Relaxed point defects in Zr2ZnN (P63/mmc)

Each is one defect in a periodic cell, named by the atoms that it adds and removes. Nearby atoms may have rearranged, and its site needn't be the most stable one. Unless it was free, the lattice is the bulk crystal's, which may come from another functional.

One N vacancy (N17Zn18Zr36), relaxed in r2SCAN:
71
Lattice="-9.8455 0 0 4.9228 -8.5265 0 0 0 13.9712" pbc="T T T"
N -3.288 -5.672 0.023
N -0.017 -5.659 0.011
N -6.541 -0.026 0.01
Zr -1.661 -6.63 1.205
Zr 1.669 -6.642 1.182
Zr -6.56 -3.768 1.192
Zr -3.264 -3.768 1.194
Zr -8.135 -0.985 1.242
Zr -1.64 -0.931 1.177
Zr -0.007 -3.767 1.304
Zr -4.906 -0.948 1.292
Zr -4.937 -6.548 1.395
Zn 2.979 -7.754 3.493
Zn -3.011 -7.718 3.507
Zn 0.009 -7.3 3.483
Zn -1.91 -4.891 3.478
Zn 1.945 -4.914 3.476
Zn -4.925 -4.38 3.495
Zn -6.765 -2.026 3.495
Zn -3.01 -1.999 3.474
Zn -0.026 -1.553 3.493
Zr -0.011 -3.782 5.646
Zr -4.939 -6.633 5.656
Zr -4.934 -0.943 5.669
Zr -1.641 -6.614 5.775
Zr 1.643 -6.63 5.784
Zr -6.568 -3.772 5.78
Zr -3.273 -3.783 5.767
Zr -8.2 -0.948 5.776
Zr -1.646 -0.931 5.794
N -4.939 -8.493 6.983
N 1.638 -8.515 6.998
N -6.551 -5.701 6.983
N -3.286 -5.673 6.968
N -0.015 -5.647 6.977
N -1.626 -2.861 6.98
N -8.206 -2.834 6.983
N -4.943 -2.808 6.988
N -6.551 -0.019 6.985
Zr -3.289 -7.563 8.172
Zr -0.006 -7.58 8.199
Zr -4.92 -4.736 8.181
Zr 1.632 -4.721 8.186
Zr -3.293 -1.883 8.191
Zr 0.002 -1.897 8.189
Zr 3.296 -7.563 8.31
Zr -1.635 -4.723 8.296
Zr -6.56 -1.879 8.319
Zn -1.682 -6.916 10.492
Zn -4.615 -6.455 10.473
Zn 1.338 -6.448 10.47
Zn -6.558 -4.139 10.489
Zn -3.523 -3.655 10.483
Zn 0.219 -3.678 10.47
Zn -1.651 -1.249 10.458
Zn -8.483 -0.752 10.472
Zn -4.65 -0.789 10.487
Zr 3.221 -7.522 12.57
Zr -1.644 -4.749 12.674
Zr 0.003 -1.971 12.723
Zr -6.575 -1.875 12.662
Zr -3.292 -7.569 12.788
Zr -0.023 -7.581 12.771
Zr -4.924 -4.764 12.783
Zr 1.625 -4.727 12.773
Zr -3.269 -1.874 12.76
N 1.638 -8.512 13.942
N -6.558 -5.689 13.968
N -1.625 -2.872 13.955
N -8.197 -2.849 13.968
N -4.932 -2.812 13.954
